Relaxed structures: P41212 SiO2(100) on Cmcm Al2TiO5(010)

2 cells of SiO2(100) on 2 of Al2TiO5(010), with [001] along [100]; the film is strained by +4.7% and −2.7% in the plane and −0.5% along its normal. The learned potential PET-MAD placed the film on the substrate, for up to three pairs of terminations. DFT then relaxed up to 6 Å on each side of the interface, with the rest of the substrate held and the rest of the film rigid, and the same atoms of each slab alone.

The interface (32 Al, 144 O, 32 Si and 16 Ti atoms), relaxed in r2SCAN+rVV10:
224
Lattice="7.1802 0 0 0 9.6411 0 0 0 50.4" pbc="T T F"
O 3.589 0.972 6.517
O 7.179 0.972 6.517
O 3.586 3.851 6.514
O 7.177 3.851 6.514
Ti 3.589 2.413 7.539
Ti 7.179 2.413 7.539
Al 3.589 5.256 7.591
Al 7.179 5.256 7.591
Al 0 9.207 7.595
Al 3.59 9.207 7.595
O 1.794 5.519 7.785
O 5.384 5.519 7.785
O 1.795 8.951 7.789
O 5.385 8.951 7.789
O 3.589 7.234 8.239
O 7.179 7.234 8.239
O 1.794 2.412 8.476
O 5.384 2.412 8.476
O 3.589 0.617 9.101
O 7.179 0.617 9.101
O 3.589 4.205 9.098
O 7.179 4.205 9.098
Ti 1.795 7.231 9.059
Ti 5.385 7.231 9.059
Al 1.793 0.648 9.47
Al 5.384 0.648 9.47
Al 1.793 4.171 9.47
Al 5.383 4.171 9.47
O 1.794 5.931 10.331
O 5.384 5.931 10.331
O 1.793 8.529 10.333
O 5.383 8.529 10.333
O 1.794 1.138 11.205
O 5.384 1.138 11.205
O 1.794 3.681 11.205
O 5.384 3.681 11.205
Al 1.795 5.361 12.08
Al 5.385 5.361 12.08
Al 1.795 9.101 12.08
Al 5.385 9.101 12.08
Ti 1.795 2.41 12.495
Ti 5.385 2.41 12.495
O 0 5.46 12.516
O 3.59 5.46 12.516
O 0 9.002 12.516
O 3.59 9.002 12.516
O 1.795 7.231 12.958
O 5.385 7.231 12.958
O 0 2.41 13.245
O 3.59 2.41 13.245
O 1.795 0.639 13.687
O 5.385 0.639 13.687
O 1.795 4.182 13.687
O 5.385 4.182 13.687
Ti 0 7.231 13.708
Ti 3.59 7.231 13.708
Al 0 0.54 14.124
Al 3.59 0.54 14.124
Al 0 4.28 14.124
Al 3.59 4.28 14.124
O 0 5.948 15.018
O 3.59 5.948 15.018
O 0 8.514 15.018
O 3.59 8.514 15.018
O 0 1.127 15.849
O 3.59 1.127 15.849
O 0 3.693 15.849
O 3.59 3.693 15.849
Al 0 5.361 16.743
Al 3.59 5.361 16.743
Al 0 9.101 16.743
Al 3.59 9.101 16.743
Ti 0 2.41 17.159
Ti 3.59 2.41 17.159
O 1.795 5.46 17.18
O 5.385 5.46 17.18
O 1.795 9.002 17.18
O 5.385 9.002 17.18
O 0 7.231 17.622
O 3.59 7.231 17.622
O 1.795 2.41 17.909
O 5.385 2.41 17.909
O 0 0.639 18.351
O 3.59 0.639 18.351
O 0 4.182 18.351
O 3.59 4.182 18.351
Ti 1.795 7.231 18.372
Ti 5.385 7.231 18.372
Al 1.795 0.54 18.787
Al 5.385 0.54 18.787
Al 1.795 4.28 18.787
Al 5.385 4.28 18.787
O 1.775 5.972 19.683
O 5.39 5.954 19.668
O 1.81 8.489 19.683
O 5.386 8.504 19.686
O 1.793 1.057 20.548
O 5.382 1.095 20.51
O 1.74 3.734 20.516
O 5.441 3.717 20.503
Al 5.349 5.44 21.399
Al 1.802 5.502 21.439
Al 1.863 8.914 21.442
Al 5.328 9.046 21.439
Ti 5.36 2.411 21.746
Ti 1.856 2.405 21.763
O 3.575 5.448 21.786
O 7.169 5.504 21.889
O 0.043 8.976 21.894
O 3.58 8.952 21.926
O 5.434 7.239 22.252
O 3.63 2.518 22.402
O 7.151 2.411 22.546
O 1.725 7.212 22.491
O 5.416 0.623 23.029
O 1.791 4.065 23.042
O 5.374 4.207 23.015
Al 0.069 0.593 23.217
O 1.854 0.918 23.166
Al 7.176 4.199 23.218
Al 3.568 4.376 23.299
Ti 7.031 7.219 23.264
Ti 3.698 7.337 23.53
Al 3.636 0.705 23.695
O 0.17 5.548 24.433
O 3.433 5.779 24.387
O 0.323 8.879 24.419
O 3.386 8.758 24.508
O 5.529 7.311 24.679
O 4.117 2.033 24.904
O 6.528 3.339 25.427
Si 5.354 2.216 25.901
Si 7.099 4.816 25.877
O 6.235 0.857 25.963
Si 0.135 9.298 25.988
Si 5.551 7.104 26.293
O 1.521 0.183 26.601
O 1.347 4.814 26.609
O 5.941 5.576 26.684
O 6.787 8.03 26.819
O 4.262 7.475 27.15
O 4.867 2.631 27.391
Si 1.878 0.497 28.146
Si 1.836 5.212 28.104
O 2.356 2.03 28.23
O 3.219 4.442 28.424
O 2.122 6.777 28.387
Si 3.698 2.9 28.479
Si 3.471 7.663 28.535
O 3.09 9.222 28.674
O 0.541 0.179 28.995
O 0.566 4.781 28.987
O 4.272 7.293 29.885
O 4.24 2.567 29.957
Si 0.054 4.621 30.488
Si 0.054 9.441 30.488
O 6.742 3.097 30.678
O 6.742 7.917 30.678
O 5.92 0.687 30.797
O 5.92 5.508 30.797
Si 5.426 2.211 30.984
Si 5.426 7.031 30.984
O 1.316 0.124 31.441
O 1.316 4.944 31.441
O 4.901 2.427 32.493
O 4.901 7.247 32.493
Si 1.832 0.341 32.953
Si 1.832 5.162 32.953
O 2.323 1.866 33.143
O 2.323 6.686 33.143
O 3.146 4.274 33.263
O 3.146 9.095 33.263
Si 3.64 2.751 33.448
Si 3.64 7.572 33.448
O 0.569 0.017 33.905
O 0.569 4.838 33.905
O 4.165 2.533 34.958
O 4.165 7.354 34.958
Si 0.054 4.621 35.418
Si 0.054 9.441 35.418
O 6.742 3.097 35.608
O 6.742 7.917 35.608
O 5.92 0.687 35.727
O 5.92 5.508 35.727
Si 5.426 2.211 35.914
Si 5.426 7.031 35.914
O 1.316 0.124 36.371
O 1.316 4.944 36.371
O 4.901 2.427 37.423
O 4.901 7.247 37.423
Si 1.832 0.341 37.883
Si 1.832 5.162 37.883
O 2.323 1.866 38.073
O 2.323 6.686 38.073
O 3.146 4.274 38.193
O 3.146 9.095 38.193
Si 3.64 2.751 38.378
Si 3.64 7.572 38.378
O 0.569 0.017 38.835
O 0.569 4.838 38.835
O 4.161 2.536 39.908
O 4.161 7.357 39.908
Si 0.074 4.601 40.35
Si 0.074 9.422 40.35
O 6.77 3.062 40.503
O 6.77 7.883 40.503
O 5.903 0.641 40.639
O 5.903 5.461 40.639
Si 5.473 2.174 40.804
Si 5.473 6.995 40.804
O 1.329 0.129 41.277
O 1.329 4.949 41.277
O 4.893 2.454 42.323
O 4.893 7.275 42.323
Si 3.436 2.933 42.693
Si 3.436 7.754 42.693
Si 1.636 0.391 42.885
O 2.24 1.962 42.863
Si 1.636 5.211 42.885
O 2.24 6.783 42.863
O 3.173 4.44 42.994
O 3.173 9.261 42.994
O 0.546 0.047 43.884
O 0.546 4.868 43.884

The strained slab of P41212 SiO2(100) alone (64 O and 32 Si atoms), relaxed in r2SCAN+rVV10:
96
Lattice="7.1802 0 0 0 9.6411 0 0 0 32" pbc="T T F"
O 4.566 3.148 6.821
O 6.301 7.896 7.017
O 5.88 0.809 7.567
Si 5.471 2.386 7.78
Si 6.763 9.203 7.965
O 7.002 3.081 8.1
O 1.149 9.631 8.154
O 1.545 5.128 8.273
Si 5.652 7.154 8.328
O 6.1 5.618 8.519
Si 0.073 4.539 8.569
O 4.077 7.124 8.725
O 6.271 8.317 9.319
O 4.981 2.396 9.378
Si 1.792 0.504 9.559
O 2.316 2.035 9.651
Si 2.082 5.307 9.786
O 3.087 9.257 9.975
Si 3.461 7.713 10.11
Si 3.666 2.784 10.159
O 3.311 4.393 10.179
O 2.112 6.812 10.312
O 0.583 4.702 10.424
O 0.604 0.294 10.613
O 4.297 7.412 11.449
O 4.055 2.49 11.703
Si 0.048 4.624 12.029
Si 0.048 9.445 12.029
O 6.737 3.1 12.22
O 6.737 7.921 12.22
O 5.915 0.691 12.339
O 5.915 5.511 12.339
Si 5.42 2.214 12.525
Si 5.42 7.035 12.525
O 1.311 0.127 12.982
O 1.311 4.948 12.982
O 4.895 2.43 14.034
O 4.895 7.251 14.034
Si 1.826 0.345 14.495
Si 1.826 5.165 14.495
O 2.317 1.869 14.685
O 2.317 6.69 14.685
O 3.14 4.278 14.804
O 3.14 9.098 14.804
Si 3.634 2.755 14.99
Si 3.634 7.575 14.99
O 0.564 0.021 15.447
O 0.564 4.841 15.447
O 4.159 2.536 16.499
O 4.159 7.357 16.499
Si 0.048 4.624 16.959
Si 0.048 9.445 16.959
O 6.737 3.1 17.15
O 6.737 7.921 17.15
O 5.915 0.691 17.269
O 5.915 5.511 17.269
Si 5.42 2.214 17.455
Si 5.42 7.035 17.455
O 1.311 0.127 17.913
O 1.311 4.948 17.913
O 4.895 2.43 18.964
O 4.895 7.251 18.964
Si 1.826 0.345 19.425
Si 1.826 5.165 19.425
O 2.317 1.869 19.615
O 2.317 6.69 19.615
O 3.14 4.278 19.734
O 3.14 9.098 19.734
Si 3.634 2.755 19.92
Si 3.634 7.575 19.92
O 0.564 0.021 20.377
O 0.564 4.841 20.377
O 4.155 2.54 21.45
O 4.155 7.361 21.45
Si 0.068 4.605 21.892
Si 0.068 9.425 21.892
O 6.764 3.066 22.045
O 6.764 7.886 22.045
O 5.897 0.644 22.181
O 5.897 5.465 22.181
Si 5.467 2.178 22.345
Si 5.467 6.998 22.345
O 1.323 0.132 22.819
O 1.323 4.953 22.819
O 4.887 2.458 23.864
O 4.887 7.278 23.864
Si 3.43 2.937 24.234
Si 3.43 7.757 24.234
Si 1.63 0.394 24.427
O 2.234 1.966 24.404
Si 1.63 5.215 24.427
O 2.234 6.786 24.404
O 3.167 4.444 24.535
O 3.167 9.264 24.535
O 0.54 0.051 25.426
O 0.54 4.871 25.426

The interface (32 Al, 144 O, 32 Si and 16 Ti atoms), relaxed in r2SCAN+rVV10:
224
Lattice="7.1802 0 0 0 9.6411 0 0 0 51.84" pbc="T T F"
O 3.589 0.972 6.734
O 7.179 0.972 6.734
O 3.586 3.851 6.731
O 7.177 3.851 6.731
Ti 3.589 2.413 7.756
Ti 7.179 2.413 7.756
Al 3.589 5.256 7.808
Al 7.179 5.256 7.808
Al 0 9.207 7.811
Al 3.59 9.207 7.811
O 1.794 5.519 8.001
O 5.384 5.519 8.001
O 1.795 8.951 8.006
O 5.385 8.951 8.006
O 3.589 7.234 8.456
O 7.179 7.234 8.456
O 1.794 2.412 8.693
O 5.384 2.412 8.693
O 3.589 0.617 9.318
O 7.179 0.617 9.318
O 3.589 4.205 9.315
O 7.179 4.205 9.315
Ti 1.795 7.231 9.276
Ti 5.385 7.231 9.276
Al 1.793 0.648 9.687
Al 5.384 0.648 9.687
Al 1.793 4.171 9.687
Al 5.383 4.171 9.687
O 1.794 5.931 10.548
O 5.384 5.931 10.548
O 1.793 8.529 10.55
O 5.383 8.529 10.55
O 1.794 1.138 11.422
O 5.384 1.138 11.422
O 1.794 3.681 11.421
O 5.384 3.681 11.421
Al 1.795 5.361 12.296
Al 5.385 5.361 12.296
Al 1.795 9.101 12.296
Al 5.385 9.101 12.296
Ti 1.795 2.41 12.712
Ti 5.385 2.41 12.712
O 0 5.46 12.733
O 3.59 5.46 12.733
O 0 9.002 12.733
O 3.59 9.002 12.733
O 1.795 7.231 13.175
O 5.385 7.231 13.175
O 0 2.41 13.462
O 3.59 2.41 13.462
O 1.795 0.639 13.904
O 5.385 0.639 13.904
O 1.795 4.182 13.904
O 5.385 4.182 13.904
Ti 0 7.231 13.925
Ti 3.59 7.231 13.925
Al 0 0.54 14.341
Al 3.59 0.54 14.341
Al 0 4.28 14.341
Al 3.59 4.28 14.341
O 0 5.948 15.235
O 3.59 5.948 15.235
O 0 8.514 15.235
O 3.59 8.514 15.235
O 0 1.127 16.066
O 3.59 1.127 16.066
O 0 3.693 16.066
O 3.59 3.693 16.066
Al 0 5.361 16.96
Al 3.59 5.361 16.96
Al 0 9.101 16.96
Al 3.59 9.101 16.96
Ti 0 2.41 17.376
Ti 3.59 2.41 17.376
O 1.795 5.46 17.397
O 5.385 5.46 17.397
O 1.795 9.002 17.397
O 5.385 9.002 17.397
O 0 7.231 17.838
O 3.59 7.231 17.838
O 1.795 2.41 18.126
O 5.385 2.41 18.126
O 0 0.639 18.567
O 3.59 0.639 18.567
O 0 4.182 18.567
O 3.59 4.182 18.567
Ti 1.795 7.231 18.588
Ti 5.385 7.231 18.588
Al 1.795 0.54 19.004
Al 5.385 0.54 19.004
Al 1.795 4.28 19.004
Al 5.385 4.28 19.004
O 1.796 5.964 19.906
O 5.378 5.955 19.898
O 1.845 8.489 19.919
O 5.334 8.5 19.904
O 1.943 1.089 20.717
O 5.234 1.093 20.724
O 1.864 3.733 20.728
O 5.333 3.714 20.706
Al 1.754 5.423 21.648
Al 5.432 5.401 21.636
Al 5.387 9.053 21.645
Al 1.797 9.044 21.674
Ti 1.786 2.407 21.96
Ti 5.376 2.415 21.964
O 7.175 9.046 21.953
O 0.019 5.435 22.059
O 3.554 5.513 22.159
O 3.602 8.924 22.323
O 7.171 2.259 22.384
O 5.399 7.179 22.492
O 1.837 7.24 22.701
O 3.591 2.461 22.835
O 1.789 0.699 23.203
O 5.372 0.695 23.235
O 5.35 4.216 23.175
O 1.738 4.063 23.284
Ti 3.724 7.171 23.403
Al 7.169 0.572 23.484
Al 3.544 4.234 23.533
Ti 0.023 7.237 23.509
Al 3.58 0.73 23.642
Al 7.131 4.288 23.743
O 0.05 8.72 24.46
O 7.113 5.861 24.619
O 6.774 2.785 24.756
O 3.418 5.549 24.796
O 4.551 7.935 24.858
O 3.395 0.989 25.318
O 4.63 3.809 26.146
Si 6.019 2.9 26.169
Si 3.877 5.233 26.37
Si 5.165 7.866 26.42
Si 4.031 0.825 26.764
O 5.529 1.477 26.756
O 4.917 6.342 26.877
O 6.685 8.193 26.87
O 7.15 3.579 27.085
O 4.2 8.908 27.192
O 2.697 5.244 27.492
O 3.103 1.5 27.886
Si 0.209 8.409 28.312
O 0.759 0.286 28.474
O 1.545 7.485 28.466
Si 0.166 3.699 28.662
Si 1.94 5.949 28.777
Si 1.931 1.287 28.961
O 0.522 5.217 29.018
O 1.329 2.754 29.23
O 5.947 3.265 29.315
O 6.211 8.07 29.375
O 2.732 5.798 30.18
O 2.539 0.801 30.368
Si 5.598 2.985 30.846
Si 5.598 7.806 30.846
O 5.107 1.461 31.036
O 5.107 6.282 31.036
O 4.285 3.872 31.155
O 4.285 8.693 31.155
Si 3.79 0.575 31.342
Si 3.79 5.396 31.342
O 6.861 3.309 31.799
O 6.861 8.129 31.799
O 3.265 0.791 32.851
O 3.265 5.612 32.851
Si 0.196 3.526 33.311
Si 0.196 8.347 33.311
O 0.687 0.23 33.501
O 0.687 5.051 33.501
O 1.51 2.639 33.62
O 1.51 7.459 33.62
Si 2.004 1.115 33.806
Si 2.004 5.936 33.806
O 6.114 3.202 34.263
O 6.114 8.023 34.263
O 2.529 0.897 35.316
O 2.529 5.718 35.316
Si 5.598 2.985 35.776
Si 5.598 7.806 35.776
O 5.107 1.461 35.966
O 5.107 6.282 35.966
O 4.285 3.872 36.085
O 4.285 8.693 36.085
Si 3.79 0.575 36.272
Si 3.79 5.396 36.272
O 6.861 3.309 36.729
O 6.861 8.129 36.729
O 3.265 0.791 37.781
O 3.265 5.612 37.781
Si 0.196 3.526 38.241
Si 0.196 8.347 38.241
O 0.687 0.23 38.431
O 0.687 5.051 38.431
O 1.51 2.639 38.551
O 1.51 7.459 38.551
Si 2.004 1.115 38.736
Si 2.004 5.936 38.736
O 6.114 3.202 39.193
O 6.114 8.023 39.193
O 2.465 0.886 40.267
O 2.465 5.706 40.267
Si 5.453 2.922 40.627
Si 5.453 7.742 40.627
O 5.075 1.371 40.767
O 4.128 3.79 40.845
O 5.075 6.192 40.767
O 4.128 8.61 40.845
Si 3.756 0.509 41.176
Si 3.756 5.33 41.176
O 6.537 3.342 41.78
O 6.537 8.162 41.78
Si 0.663 3.765 42.535
Si 0.663 8.585 42.535
O 3.384 0.707 42.713
O 1.802 2.732 42.7
O 3.384 5.527 42.713
O 1.802 7.553 42.7
O 0.783 0.418 43.005
O 0.783 5.239 43.005
Si 2.139 1.321 43.605
Si 2.139 6.141 43.605
O 2.183 1.504 45.104
O 2.183 6.324 45.104

The strained slab of P41212 SiO2(100) alone (64 O and 32 Si atoms), relaxed in r2SCAN+rVV10:
96
Lattice="7.1802 0 0 0 9.6411 0 0 0 34.56" pbc="T T F"
O 6.093 3.26 6.925
Si 5.867 3.137 8.414
O 4.522 6.543 8.352
O 5.463 1.509 8.924
O 4.576 3.912 9.16
O 7.101 3.442 9.481
Si 4.123 5.385 9.497
Si 5.263 7.434 9.508
O 6.796 7.963 9.506
Si 4.35 0.719 9.623
O 4.342 8.796 9.702
O 2.62 5.386 10.099
O 3.128 1.373 10.341
O 4.991 6.262 10.635
O 0.775 0.302 10.944
Si 0.274 8.405 10.939
Si 0.118 3.655 11.038
O 1.564 7.521 11.302
Si 1.864 5.931 11.421
Si 1.931 1.302 11.46
O 0.441 5.179 11.477
O 1.376 2.785 11.599
O 5.986 3.163 11.846
O 6.197 8.248 11.95
O 2.634 5.713 12.82
O 2.577 0.841 12.857
Si 5.602 2.99 13.393
Si 5.602 7.81 13.393
O 5.11 1.466 13.583
O 5.11 6.286 13.583
O 4.288 3.877 13.702
O 4.288 8.697 13.702
Si 3.793 0.58 13.888
Si 3.793 5.4 13.888
O 6.864 3.313 14.346
O 6.864 8.134 14.346
O 3.268 0.796 15.398
O 3.268 5.616 15.398
Si 0.2 3.531 15.858
Si 0.2 8.351 15.858
O 0.69 0.235 16.048
O 0.69 5.055 16.048
O 1.513 2.643 16.167
O 1.513 7.464 16.167
Si 2.007 1.12 16.353
Si 2.007 5.941 16.353
O 6.117 3.207 16.81
O 6.117 8.027 16.81
O 2.533 0.902 17.862
O 2.533 5.723 17.862
Si 5.602 2.99 18.323
Si 5.602 7.81 18.323
O 5.11 1.466 18.513
O 5.11 6.286 18.513
O 4.288 3.877 18.632
O 4.288 8.697 18.632
Si 3.793 0.58 18.818
Si 3.793 5.4 18.818
O 6.864 3.313 19.276
O 6.864 8.134 19.276
O 3.268 0.796 20.328
O 3.268 5.616 20.328
Si 0.2 3.531 20.788
Si 0.2 8.351 20.788
O 0.69 0.235 20.978
O 0.69 5.055 20.978
O 1.513 2.643 21.097
O 1.513 7.464 21.097
Si 2.007 1.12 21.283
Si 2.007 5.941 21.283
O 6.117 3.207 21.74
O 6.117 8.027 21.74
O 2.469 0.89 22.813
O 2.469 5.711 22.813
Si 5.457 2.926 23.174
Si 5.457 7.747 23.174
O 5.078 1.376 23.314
O 5.078 6.197 23.314
O 4.131 3.794 23.392
O 4.131 8.615 23.392
Si 3.76 0.514 23.723
Si 3.76 5.335 23.723
O 6.54 3.346 24.327
O 6.54 8.167 24.327
Si 0.666 3.769 25.082
Si 0.666 8.59 25.082
O 1.805 2.737 25.246
O 1.805 7.557 25.246
O 3.387 0.711 25.26
O 3.387 5.532 25.26
O 0.787 0.422 25.552
O 0.787 5.243 25.552
Si 2.142 1.325 26.151
Si 2.142 6.146 26.151
O 2.186 1.508 27.651
O 2.186 6.329 27.651
